Relaxed point defects in Sr2La2O5 (Cmcm)

Each is one defect in a periodic cell, named by the atoms that it adds and removes. Nearby atoms may have rearranged, and its site needn't be the most stable one. Unless it was free, the lattice is the bulk crystal's, which may come from another functional.

O in place of one La atom (La19O51Sr20, charge -5), loosely relaxed in r2SCAN:
90
Lattice="-8.8375 -5.9699 0 8.8375 -5.9699 0 0 0 14.9179" pbc="T T T"
Sr -5.12 -5.939 0.001
Sr 0.116 -11.78 0.102
Sr 5.289 -5.848 0.093
O -1.728 -10.199 0.414
O 1.995 -10.184 0.419
O 3.491 -4.151 0.424
O -3.515 -4.044 0.54
O 0.061 -4.159 0.582
La 3.326 -8.723 1.705
La -1.728 -2.866 1.704
La 2.044 -2.808 1.702
O 2.207 -6.792 2.048
O -2.02 -6.584 1.989
La -2.131 -8.801 2.206
O 5.375 -7.248 2.157
O -5.41 -7.025 2.165
O 0.039 -1.221 2.168
O -0.208 -8.506 3.202
Sr 0.114 -6.056 3.265
Sr -3.602 -5.797 3.634
Sr -7.048 -5.9 3.723
Sr 3.628 -5.81 3.748
O -1.796 -4.055 3.73
O 1.87 -4.076 3.698
O -5.406 -4.028 3.731
O 5.535 -4.168 3.798
Sr 7.071 -6.157 3.882
O -0.037 -10.884 4.854
O -5.516 -7.26 5.342
O -2.085 -7.231 5.256
O 1.837 -7.183 5.294
O 5.295 -7.281 5.377
O -0.153 -1.643 5.381
La -0.09 -8.803 5.47
La 1.662 -2.98 5.727
La -3.655 -8.854 5.751
La 3.447 -8.819 5.758
La -1.884 -3.057 5.802
O 3.453 -4.306 6.843
O -1.994 -10.163 6.929
O 1.836 -10.134 6.93
O -3.654 -4.317 6.896
O -0.087 -4.323 6.913
Sr -0.064 -11.879 7.173
Sr -1.855 -6.075 7.489
Sr -5.41 -6.025 7.49
Sr 1.681 -6.038 7.479
Sr 5.245 -6.045 7.516
O -3.647 -7.786 8.095
O -0.086 -7.77 8.07
O 3.479 -7.759 8.14
O 1.679 -1.825 8.115
O -1.872 -1.841 8.16
La -1.847 -9.174 9.118
La 1.667 -9.145 9.136
La -3.642 -3.219 9.24
La 3.434 -3.184 9.188
La -0.101 -3.146 9.186
O -0.089 -10.775 9.521
O -5.428 -4.777 9.626
O -1.871 -4.76 9.595
O 1.694 -4.759 9.602
O 5.197 -4.773 9.642
O -5.364 -7.851 11.117
O -1.748 -7.899 11.075
O 1.836 -7.867 11.114
O 5.319 -7.815 11.148
Sr -7.076 -6.089 11.158
Sr 3.542 -6.103 11.217
Sr 7.076 -6.093 11.19
O -0.005 -1.849 11.161
Sr 0.025 -6.177 11.316
Sr -3.53 -6.196 11.351
O 0.079 -10.704 12.696
O -5.192 -4.667 12.695
O 5.347 -4.731 12.73
O -1.692 -4.552 12.668
O 1.815 -4.63 12.663
La -1.693 -9.083 13.156
La 1.822 -9.098 13.182
La 3.628 -3.095 13.197
La -3.493 -3.026 13.215
La 0.08 -3.009 13.21
O -3.427 -7.452 13.697
O 0.019 -7.439 13.689
O 3.535 -7.626 14.129
O -1.7 -1.675 14.226
O 1.872 -1.679 14.22
Sr -1.707 -5.885 14.706
Sr 1.774 -5.915 14.791

O in place of one La atom (La19O51Sr20, charge +2, atomic moments summing to 0.9 μB), loosely relaxed in r2SCAN:
90
Lattice="-8.8375 -5.9699 0 8.8375 -5.9699 0 0 0 14.9179" pbc="T T T"
Sr 0.085 -11.849 0.095
O 1.94 -10.253 0.494
O -3.578 -4.192 0.633
O -0.048 -4.246 0.69
O 3.564 -4.182 0.738
O -1.416 -9.767 0.892
O -0.63 -8.917 1.664
La 3.329 -8.895 1.717
La 1.637 -2.862 1.731
La -1.894 -2.839 1.717
La -3.725 -8.78 1.788
O -1.211 -7.718 1.868
O -5.3 -7.214 2.179
O 5.272 -7.196 2.156
O -0.045 -1.242 2.169
O 1.921 -6.888 2.297
Sr -7.024 -5.955 3.737
Sr 0.066 -5.794 3.736
O -5.4 -4.058 3.735
O -1.76 -4.125 3.706
O 5.375 -4.06 3.699
Sr 7.022 -5.945 3.785
Sr 3.607 -5.769 3.785
O 1.777 -4.02 3.758
O 0.012 -10.273 3.896
Sr -3.622 -5.662 4.099
O -1.788 -7.214 5.2
O 1.747 -7.16 5.17
O -5.316 -7.221 5.338
O 5.328 -7.227 5.319
O 0.009 -1.231 5.317
La -3.552 -8.823 5.749
La 3.52 -8.784 5.737
La -1.744 -2.858 5.748
La -0.02 -8.78 5.757
La 1.765 -2.852 5.79
O -3.562 -4.346 6.522
O -1.76 -10.17 6.786
O 1.734 -10.159 6.775
O 0 -4.24 6.82
O 3.544 -4.236 6.786
Sr -5.334 -5.982 7.474
Sr -1.781 -5.985 7.462
Sr 1.771 -5.975 7.472
Sr 5.316 -5.988 7.467
Sr -0.006 -0.022 7.485
O -0.004 -7.775 7.979
O 3.535 -7.761 8.049
O -3.54 -7.768 8.073
O -1.776 -1.831 8.079
O 1.753 -1.799 8.146
La -1.767 -9.129 9.153
La 1.757 -9.113 9.174
La -0.02 -3.198 9.226
La -3.551 -3.087 9.216
La 3.538 -3.135 9.217
O 0 -10.705 9.632
O -5.303 -4.719 9.57
O -1.855 -4.713 9.571
O 1.793 -4.743 9.616
O 5.319 -4.734 9.627
O 1.826 -7.88 11.143
O -1.817 -7.83 11.106
Sr -3.563 -6.061 11.089
O -5.299 -7.861 11.224
O 5.299 -7.837 11.192
Sr -7.064 -6.115 11.172
Sr 3.526 -6.097 11.196
O -0.007 -1.878 11.201
Sr 7.07 -6.087 11.279
Sr 0.027 -6.18 11.386
O -5.284 -4.739 12.703
O -0.089 -10.653 12.847
O -1.799 -4.691 12.782
O 1.786 -4.696 12.845
O 5.314 -4.691 12.856
La -1.768 -8.984 13.073
La 1.737 -9.11 13.195
La -3.583 -3.143 13.181
La -0.037 -3.053 13.21
La 3.531 -3.128 13.223
O -0.029 -7.441 13.722
O 3.464 -7.706 14.307
O 1.733 -1.771 14.314
O -1.8 -1.726 14.281
O -3.49 -7.783 14.396
Sr -1.76 -5.941 14.815
Sr 5.165 -6.064 14.902
Sr -5.271 -5.99 14.86
Sr 1.677 -5.982 14.888

O in place of one La atom (La19O51Sr20, charge -2, atomic moments summing to 0.9 μB), loosely relaxed in r2SCAN:
90
Lattice="-8.8375 -5.9699 0 8.8375 -5.9699 0 0 0 14.9179" pbc="T T T"
Sr -5.171 -5.988 0.029
Sr 5.263 -6.029 -0.001
Sr 0.04 -11.743 0.207
O -1.932 -10.27 0.525
O 1.983 -10.245 0.474
O -3.493 -4.148 0.564
O 0.043 -4.208 0.663
O 3.634 -4.149 0.672
La -3.321 -8.866 1.717
La 3.306 -8.795 1.716
La -1.802 -2.884 1.717
La 1.854 -2.84 1.735
O -1.047 -7.464 1.817
O -5.204 -7.266 2.191
O 5.335 -7.27 2.162
O 2.052 -6.919 2.18
O -2.106 -6.588 2.173
O 0.037 -1.284 2.194
Sr 0.145 -5.912 3.59
Sr 7.085 -5.909 3.736
Sr 3.607 -5.832 3.734
O -5.382 -4.084 3.743
O 5.361 -4.102 3.722
Sr -7.108 -5.883 3.763
O -1.741 -4.143 3.768
O 1.807 -4.081 3.762
O -0.02 -10.308 4.02
Sr -3.638 -5.772 3.967
O -1.875 -7.27 5.246
O 5.291 -7.252 5.331
O 1.735 -7.208 5.291
O -5.363 -7.245 5.356
O -0.033 -1.342 5.355
La -0.05 -8.855 5.633
La -3.579 -8.861 5.738
La 3.474 -8.809 5.725
La -1.797 -2.892 5.746
La 1.73 -2.893 5.762
O -3.591 -4.316 6.676
O -1.838 -10.207 6.841
O 1.754 -10.208 6.831
O 3.504 -4.261 6.82
O -0.032 -4.241 6.871
Sr -1.791 -6.026 7.436
Sr -0.039 -0.031 7.446
Sr -5.349 -6.008 7.479
Sr 1.719 -6.017 7.476
Sr 5.269 -6.01 7.47
O -3.575 -7.768 8.105
O -0.045 -7.774 8.106
O 3.506 -7.778 8.066
O -1.808 -1.826 8.105
O 1.723 -1.812 8.147
La 1.715 -9.146 9.146
La -1.81 -9.141 9.173
La -0.052 -3.202 9.228
La 3.494 -3.167 9.21
La -3.593 -3.148 9.2
O -0.043 -10.744 9.615
O -5.338 -4.765 9.596
O -1.88 -4.752 9.556
O 1.745 -4.758 9.622
O 5.255 -4.772 9.606
O 1.867 -7.917 11.111
Sr -3.523 -6.123 11.148
O -5.302 -7.871 11.192
O -1.82 -7.913 11.158
O 5.334 -7.864 11.16
Sr -7.052 -6.118 11.216
Sr 3.555 -6.119 11.218
Sr 7.087 -6.114 11.235
O 0.018 -1.885 11.186
Sr 0.039 -6.249 11.387
O -5.183 -4.786 12.721
O 5.31 -4.764 12.736
O -1.692 -4.657 12.71
O 0.038 -10.74 12.799
O 1.849 -4.667 12.787
La -1.701 -9.131 13.237
La 1.82 -9.14 13.19
La -3.5 -3.146 13.212
La 3.614 -3.137 13.239
La 0.065 -3.033 13.247
O 0.064 -7.488 13.656
O 3.504 -7.726 14.21
O -3.406 -7.737 14.296
O -1.73 -1.758 14.271
O 1.842 -1.755 14.304
Sr -1.652 -5.955 14.756
Sr 1.737 -6 14.894

Sr in place of one O atom (La20O49Sr21, charge +2), relaxed in r2SCAN:
90
Lattice="-8.8375 -5.9699 0 8.8375 -5.9699 0 0 0 14.9179" pbc="T T T"
Sr 0.006 -11.925 0.007
Sr -1.869 -5.937 0.161
Sr 1.88 -5.937 0.163
O -1.763 -10.175 0.583
O 1.776 -10.174 0.582
O -3.556 -4.2 0.649
O 0.005 -4.217 0.63
O 3.568 -4.199 0.648
La -3.527 -8.836 1.711
La 0.007 -8.805 1.71
La 3.541 -8.836 1.713
La -1.762 -2.827 1.711
La 1.775 -2.827 1.709
O -5.297 -7.218 2.106
O 5.309 -7.216 2.106
O 0.007 -1.259 2.123
O -1.759 -7.248 2.161
O 1.773 -7.248 2.163
O -0.002 -10.111 3.665
Sr -7.072 -5.856 3.68
Sr -3.569 -5.86 3.675
Sr 3.566 -5.86 3.679
Sr 7.07 -5.856 3.679
Sr -0.002 -5.837 3.705
O -5.326 -4.121 3.694
O -1.79 -4.099 3.691
O 1.786 -4.099 3.689
O 5.322 -4.12 3.693
O -1.76 -7.262 5.202
O 1.743 -7.262 5.204
O -5.284 -7.215 5.267
O 5.264 -7.217 5.268
O -0.009 -1.233 5.259
La -0.008 -8.851 5.63
La -3.524 -8.84 5.681
La 3.507 -8.843 5.682
La -1.776 -2.802 5.66
La 1.761 -2.804 5.661
O -3.583 -4.17 6.737
O -0.008 -4.214 6.713
O 3.568 -4.171 6.735
O -1.775 -10.185 6.824
O 1.759 -10.186 6.824
Sr -1.929 -5.905 7.17
Sr 1.917 -5.906 7.172
Sr -5.322 -6.004 7.409
Sr 5.308 -6.004 7.407
Sr 8.83 -5.966 7.411
O -3.525 -7.77 8.098
O 3.509 -7.767 8.105
O -1.774 -1.785 8.061
O 1.758 -1.785 8.062
La -3.524 -3.138 9.116
La -0.009 -3.102 9.115
La 3.507 -3.136 9.118
La -1.867 -9.257 9.181
La 1.849 -9.259 9.182
O -1.766 -4.785 9.446
O 1.75 -4.78 9.447
O -0.01 -10.728 9.586
O -5.276 -4.786 9.569
O 5.258 -4.786 9.567
Sr -0.006 -6.487 9.671
O -5.271 -7.896 11.146
O 5.275 -7.897 11.144
O -1.618 -7.774 11.144
O 1.619 -7.774 11.143
Sr -3.512 -6.13 11.123
Sr 3.514 -6.133 11.12
O 0.002 -1.906 11.145
Sr -7.059 -6.166 11.196
Sr 7.062 -6.165 11.193
Sr 0.007 -6.298 12.452
O -5.31 -4.753 12.718
O 5.326 -4.752 12.716
O 0.009 -10.723 12.755
O -1.797 -4.724 12.847
O 1.811 -4.725 12.849
La -1.792 -9.189 13.193
La 1.807 -9.189 13.193
La -3.541 -3.144 13.174
La 3.555 -3.145 13.174
La 0.007 -3.049 13.195
O -3.501 -7.762 14.239
O 3.513 -7.762 14.241
O -1.759 -1.755 14.21
O 1.772 -1.754 14.208
O 0.007 -7.729 14.29
Sr -5.302 -5.998 14.876
Sr 5.314 -5.997 14.875

Sr in place of one O atom (La20O49Sr21, charge +4), loosely relaxed in r2SCAN:
90
Lattice="-8.8375 -5.9699 0 8.8375 -5.9699 0 0 0 14.9179" pbc="T T T"
Sr -1.725 -6.016 0.002
Sr 1.771 -6.014 0.001
Sr -5.228 -5.986 0.098
Sr 5.268 -5.985 0.093
O 0.024 -4.181 0.548
O -3.481 -4.206 0.647
O 3.526 -4.205 0.646
O -1.722 -10.262 0.767
O 1.765 -10.256 0.751
La -3.496 -8.813 1.735
La 3.546 -8.815 1.742
La -1.732 -2.881 1.702
La 1.784 -2.879 1.702
La 0.028 -8.851 1.792
O 0.029 -1.246 1.946
O -5.303 -7.264 2.17
O 5.356 -7.27 2.166
O -1.728 -7.242 2.162
O 1.782 -7.237 2.164
Sr -7.034 -5.828 3.483
Sr 7.052 -5.815 3.465
Sr -3.542 -5.866 3.737
Sr 0.004 -5.862 3.678
Sr 3.543 -5.861 3.749
O -1.777 -4.13 3.674
O 1.773 -4.121 3.68
O -5.289 -4.087 3.763
O 5.292 -4.088 3.755
O 0.008 -10.123 3.929
O -0.041 -1.43 4.905
O -1.821 -7.183 5.323
O 1.755 -7.181 5.324
O -5.332 -7.207 5.361
O 5.255 -7.217 5.373
La -1.838 -2.863 5.584
La 1.773 -2.858 5.598
La -3.562 -8.809 5.722
La 3.496 -8.808 5.729
La -0.033 -8.657 5.798
Sr -0.034 -11.842 6.584
O -3.545 -4.104 6.838
O -0.032 -4.129 6.792
O 3.493 -4.108 6.829
O -1.746 -10.093 6.999
O 1.679 -10.102 7.019
Sr -1.823 -5.904 7.412
Sr 1.776 -5.901 7.411
Sr -5.35 -5.895 7.508
Sr 5.308 -5.901 7.518
O -0.028 -7.674 8.198
O -3.546 -7.644 8.228
O 3.495 -7.642 8.241
O -1.557 -1.382 8.213
O 1.546 -1.424 8.181
La -0.036 -3.233 9.053
La -1.94 -8.906 9.203
La 1.873 -8.894 9.207
La -3.51 -3.068 9.208
La 3.444 -3.058 9.204
Sr 0.036 -0.065 9.505
O -1.794 -4.701 9.58
O 1.731 -4.695 9.577
O -5.293 -4.571 9.633
O 5.223 -4.569 9.626
Sr -0.003 -6.077 11.141
Sr -3.492 -6.049 11.146
Sr 3.496 -6.043 11.14
O 0.02 -1.788 11.072
O -5.142 -7.924 11.227
O 5.148 -7.925 11.231
O -1.757 -7.792 11.222
O 1.758 -7.78 11.228
Sr 6.845 -6.373 11.831
Sr -6.816 -6.361 11.852
O 0.016 -10.676 12.153
O -1.74 -4.748 12.754
O 1.792 -4.743 12.754
O -5.307 -4.76 12.878
O 5.362 -4.758 12.876
La -1.748 -9.057 13.16
La 1.798 -9.051 13.16
La 0.026 -3.221 13.159
La 3.611 -3.22 13.25
La -3.558 -3.222 13.253
O -1.768 -1.645 14.009
O 1.812 -1.645 14.014
O 0.023 -7.855 14.303
O -3.471 -7.791 14.3
O 3.517 -7.796 14.305
Sr 0.019 -11.925 14.87

Sr in place of one O atom (La20O49Sr21, charge +3, atomic moments summing to 0.3 μB), relaxed in r2SCAN:
90
Lattice="-8.8375 -5.9699 0 8.8375 -5.9699 0 0 0 14.9179" pbc="T T T"
Sr 0.007 -11.931 0.001
Sr -1.865 -5.94 0.161
Sr 1.878 -5.94 0.162
O -1.759 -10.168 0.575
O 1.773 -10.167 0.575
O 0.006 -4.215 0.629
O -3.557 -4.203 0.654
O 3.57 -4.202 0.653
La -3.526 -8.834 1.711
La 0.008 -8.794 1.69
La 3.543 -8.834 1.714
La -1.761 -2.833 1.703
La 1.776 -2.833 1.703
O -5.299 -7.216 2.106
O 5.313 -7.214 2.106
O 0.007 -1.261 2.12
O -1.759 -7.247 2.174
O 1.774 -7.248 2.175
Sr -7.067 -5.866 3.648
Sr 7.067 -5.865 3.647
O -0.001 -10.11 3.661
Sr -3.574 -5.851 3.659
Sr 3.574 -5.851 3.661
Sr -0.002 -5.833 3.714
O -5.338 -4.116 3.705
O -1.794 -4.097 3.701
O 1.79 -4.097 3.701
O 5.336 -4.116 3.704
O -1.729 -7.27 5.247
O 1.707 -7.272 5.25
O -5.279 -7.213 5.273
O 5.257 -7.216 5.274
O -0.011 -1.225 5.264
La -0.011 -8.885 5.579
La -1.776 -2.79 5.647
La 1.758 -2.789 5.647
La -3.524 -8.832 5.681
La 3.505 -8.835 5.684
O -3.592 -4.168 6.748
O -0.008 -4.248 6.725
O 3.576 -4.168 6.746
O -1.754 -10.151 6.861
O 1.734 -10.151 6.861
Sr -1.962 -5.861 7.16
Sr 1.949 -5.862 7.16
Sr -5.33 -6.004 7.407
Sr 5.314 -6.004 7.405
Sr 8.829 -5.965 7.42
O -3.505 -7.757 8.107
O 3.487 -7.758 8.115
O -1.778 -1.785 8.061
O 1.761 -1.784 8.061
La -3.51 -3.123 9.126
La -0.009 -3.097 9.116
La 3.492 -3.122 9.125
La -1.902 -9.289 9.194
La 1.877 -9.291 9.197
O -1.744 -4.804 9.446
O 1.728 -4.8 9.445
O -0.013 -10.697 9.581
Sr -0.005 -6.499 9.622
O -5.284 -4.778 9.582
O 5.263 -4.78 9.58
O -5.265 -7.901 11.141
O 5.27 -7.903 11.142
O -1.598 -7.767 11.093
O 1.601 -7.767 11.094
Sr -3.503 -6.134 11.129
Sr 3.507 -6.136 11.125
O 0.002 -1.917 11.145
Sr -7.06 -6.183 11.236
Sr 7.065 -6.183 11.233
Sr 0.007 -6.31 12.42
O -5.319 -4.752 12.715
O 5.338 -4.75 12.714
O 0.009 -10.722 12.753
O -1.8 -4.742 12.84
O 1.815 -4.743 12.84
La -1.792 -9.189 13.197
La 1.809 -9.19 13.199
La -3.541 -3.153 13.181
La 3.556 -3.153 13.179
La 0.007 -3.069 13.199
O -3.497 -7.766 14.236
O 3.512 -7.766 14.236
O -1.76 -1.761 14.202
O 1.774 -1.761 14.2
O 0.008 -7.71 14.28
Sr -5.301 -6.001 14.873
Sr 5.314 -6 14.872

La in place of one O atom (La21O49Sr20, charge +1), loosely relaxed in r2SCAN:
90
Lattice="-8.8375 -5.9699 0 8.8375 -5.9699 0 0 0 14.9179" pbc="T T T"
Sr 0 -11.884 0.04
Sr -1.856 -5.906 0.151
Sr 1.855 -5.906 0.152
O -1.767 -10.129 0.585
O 1.765 -10.128 0.585
O -3.566 -4.168 0.675
O -0.001 -4.169 0.666
O 3.564 -4.167 0.676
La -3.53 -8.803 1.724
La -0.001 -8.77 1.698
La 3.529 -8.803 1.724
La -1.774 -2.798 1.739
La 1.773 -2.798 1.74
O -5.29 -7.186 2.124
O 5.288 -7.186 2.123
O -1.756 -7.214 2.172
O 1.754 -7.214 2.172
O -0.001 -1.235 2.152
O -0.001 -10.104 3.622
Sr -7.066 -5.85 3.729
Sr -3.565 -5.838 3.704
Sr -0.001 -5.827 3.741
Sr 3.563 -5.838 3.706
Sr 7.065 -5.849 3.729
O -5.322 -4.097 3.702
O -1.786 -4.087 3.715
O 1.782 -4.087 3.714
O 5.32 -4.097 3.702
O -1.764 -7.244 5.239
O 1.766 -7.243 5.24
O -5.313 -7.215 5.274
O 5.314 -7.214 5.273
O 0 -1.246 5.291
La 0.001 -8.873 5.604
La -3.534 -8.825 5.705
La 3.536 -8.825 5.705
La -1.758 -2.832 5.715
La 1.76 -2.833 5.715
O -1.747 -10.188 6.772
O 1.749 -10.187 6.773
O -3.581 -4.221 6.765
O 0 -4.236 6.752
O 3.58 -4.22 6.762
Sr -1.928 -5.937 7.263
Sr 1.93 -5.938 7.263
Sr -5.359 -6.002 7.431
Sr 5.361 -6 7.429
Sr 0.002 -0.038 7.468
O -3.612 -7.765 8.055
O 3.616 -7.76 8.055
O -1.756 -1.848 8.107
O 1.758 -1.849 8.108
La -1.768 -9.176 9.146
La 1.774 -9.174 9.147
La -3.567 -3.146 9.137
La 3.568 -3.148 9.139
La 0 -3.237 9.192
La 0.002 -6.84 9.456
O 0 -10.818 9.616
O -1.738 -4.917 9.556
O 1.74 -4.912 9.557
O -5.343 -4.78 9.58
O 5.345 -4.773 9.578
O -5.254 -7.883 11.142
O 5.257 -7.882 11.14
Sr -7.067 -6.128 11.125
Sr -3.491 -6.112 11.14
Sr 3.494 -6.111 11.143
Sr 7.071 -6.128 11.126
O -1.585 -7.749 11.203
O 1.59 -7.745 11.202
O 0.001 -1.933 11.166
Sr 0 -6.159 12.322
O -5.298 -4.71 12.735
O 5.297 -4.712 12.735
O -0.001 -10.698 12.782
O -1.821 -4.654 12.888
O 1.821 -4.654 12.889
La -1.785 -9.152 13.184
La 1.784 -9.152 13.184
La -3.556 -3.101 13.189
La 3.555 -3.1 13.189
La 0 -2.981 13.25
O 0 -7.635 14.233
O -3.503 -7.717 14.254
O 3.503 -7.717 14.252
O -1.766 -1.714 14.266
O 1.766 -1.715 14.267
Sr -5.305 -5.958 14.89
Sr 5.304 -5.958 14.891

La in place of one O atom (La21O49Sr20, charge +3), loosely relaxed in r2SCAN:
90
Lattice="-8.8375 -5.9699 0 8.8375 -5.9699 0 0 0 14.9179" pbc="T T T"
Sr 0 -11.901 0.027
Sr -1.896 -5.916 0.193
Sr 1.895 -5.916 0.193
O -1.773 -10.152 0.588
O 1.771 -10.151 0.589
O -0.001 -4.208 0.61
O -3.571 -4.176 0.666
O 3.569 -4.175 0.666
La -3.535 -8.822 1.728
La -0.001 -8.783 1.724
La 3.533 -8.822 1.728
La -1.768 -2.813 1.719
La 1.767 -2.813 1.719
O -5.31 -7.205 2.114
O 5.306 -7.206 2.114
O -0.001 -1.247 2.135
O -1.771 -7.23 2.184
O 1.768 -7.23 2.183
O -0.001 -10.107 3.682
Sr -7.072 -5.853 3.68
Sr -3.573 -5.854 3.675
Sr 3.571 -5.854 3.675
Sr 7.071 -5.852 3.679
Sr -0.001 -5.828 3.71
O -5.328 -4.115 3.71
O -1.792 -4.093 3.703
O 1.788 -4.093 3.702
O 5.325 -4.115 3.711
O -1.746 -7.28 5.22
O 1.748 -7.28 5.22
O -5.264 -7.215 5.283
O 5.265 -7.215 5.284
O 0.001 -1.228 5.275
La 0.001 -8.859 5.628
La -3.523 -8.844 5.686
La 3.526 -8.846 5.686
La -1.766 -2.793 5.658
La 1.768 -2.793 5.659
O 0 -4.221 6.715
O -3.568 -4.166 6.776
O 3.57 -4.166 6.773
O -1.768 -10.182 6.868
O 1.77 -10.182 6.868
Sr -1.92 -5.895 7.141
Sr 1.924 -5.896 7.14
Sr -8.836 -5.969 7.418
Sr -5.304 -6.009 7.419
Sr 5.306 -6.008 7.419
O -3.53 -7.786 8.131
O 3.531 -7.783 8.136
O -1.769 -1.792 8.079
O 1.771 -1.792 8.08
La -3.509 -3.125 9.129
La 0.001 -3.069 9.124
La 3.511 -3.127 9.129
La -1.867 -9.283 9.161
La 1.87 -9.285 9.162
O -1.646 -4.884 9.484
O 1.649 -4.879 9.483
O 0.001 -10.709 9.591
O -5.255 -4.766 9.578
O 5.258 -4.765 9.578
La 0.004 -6.548 9.723
O -5.261 -7.888 11.138
O 5.266 -7.889 11.139
O 0.002 -1.895 11.147
O -1.559 -7.691 11.151
O 1.564 -7.69 11.152
Sr -7.057 -6.157 11.235
Sr 7.061 -6.155 11.235
Sr -3.513 -6.112 11.177
Sr 3.519 -6.113 11.179
Sr 0 -6.211 12.575
O -5.333 -4.732 12.723
O 5.332 -4.733 12.724
O -0.001 -10.708 12.764
O -1.847 -4.694 12.862
O 1.847 -4.692 12.862
La -1.787 -9.169 13.22
La 1.786 -9.169 13.221
La -3.559 -3.12 13.193
La 3.559 -3.119 13.192
La 0 -3.009 13.215
O -3.495 -7.733 14.241
O 3.494 -7.732 14.238
O -1.762 -1.728 14.21
O 1.762 -1.728 14.209
O -0.001 -7.743 14.328
Sr -5.314 -5.976 14.888
Sr 5.313 -5.976 14.888

La in place of one O atom (La21O49Sr20, charge +5), relaxed in r2SCAN:
90
Lattice="-8.8375 -5.9699 0 8.8375 -5.9699 0 0 0 14.9179" pbc="T T T"
Sr 5.317 -6.015 0.007
Sr -0.021 -0.027 0.018
O 1.758 -10.172 0.639
O 3.519 -4.223 0.641
O -0.016 -4.255 0.659
O -3.551 -4.246 0.688
O -1.665 -10.13 0.951
La 0.147 -8.583 1.01
La -3.698 -8.799 1.5
La 3.541 -8.839 1.744
La -1.779 -2.929 1.671
La 1.688 -2.852 1.697
O -5.325 -7.214 2.137
O 1.688 -7.24 2.134
O 5.267 -7.234 2.169
O -0.032 -1.24 2.181
O -1.707 -7.382 2.281
La -1.258 -9.013 3.713
Sr 6.921 -6.283 3.726
Sr -6.911 -6.058 3.73
Sr -3.549 -5.814 3.728
Sr 0.112 -5.777 3.725
Sr 3.518 -5.847 3.733
O -5.417 -4.147 3.73
O -1.765 -4.115 3.729
O 1.861 -4.062 3.729
O 5.652 -3.993 3.734
O -1.707 -7.391 5.164
O -5.326 -7.214 5.321
O 1.7 -7.232 5.32
O 5.271 -7.233 5.288
O -0.031 -1.234 5.278
La 3.546 -8.839 5.715
La -1.775 -2.927 5.789
La 1.691 -2.852 5.763
La -3.694 -8.799 5.957
La 0.149 -8.588 6.423
O -1.673 -10.123 6.561
O 1.758 -10.173 6.82
O -0.015 -4.256 6.798
O -3.548 -4.246 6.768
O 3.519 -4.224 6.814
Sr -0.02 -0.029 7.447
Sr -5.347 -5.959 7.49
Sr 5.318 -6.015 7.452
Sr -1.819 -5.927 7.545
Sr 1.849 -5.903 7.553
O -3.512 -7.76 8.073
O 3.509 -7.773 8.074
O -1.777 -1.791 8.089
O 1.754 -1.794 8.098
O 0.005 -7.581 8.382
La -3.527 -3.109 9.197
La -0.016 -3.137 9.215
La 3.489 -3.112 9.243
La -1.822 -9.134 9.308
La 1.864 -9.138 9.328
O -0.014 -10.637 9.575
O -5.291 -4.744 9.634
O -1.798 -4.71 9.604
O 1.785 -4.681 9.64
O 5.303 -4.732 9.589
O -5.293 -7.821 11.188
O -1.827 -7.84 11.182
O 1.833 -7.806 11.185
O 5.288 -7.847 11.189
Sr -7.084 -6.143 11.187
Sr 0.006 -6.134 11.192
Sr 3.567 -6.055 11.187
Sr 7.062 -6.149 11.191
Sr -3.556 -6.035 11.184
O -0.008 -1.868 11.188
O -5.29 -4.745 12.74
O 1.784 -4.68 12.736
O -0.019 -10.628 12.814
O -1.799 -4.707 12.771
O 5.304 -4.729 12.79
La 1.867 -9.137 13.04
La -1.824 -9.124 13.052
La 3.487 -3.112 13.131
La -3.529 -3.108 13.18
La -0.017 -3.134 13.162
O 0.002 -7.568 13.97
O -3.509 -7.763 14.304
O 3.505 -7.771 14.301
O -1.779 -1.788 14.289
O 1.754 -1.793 14.28
Sr -1.822 -5.925 14.829
Sr 1.849 -5.901 14.822
Sr -5.349 -5.957 14.885
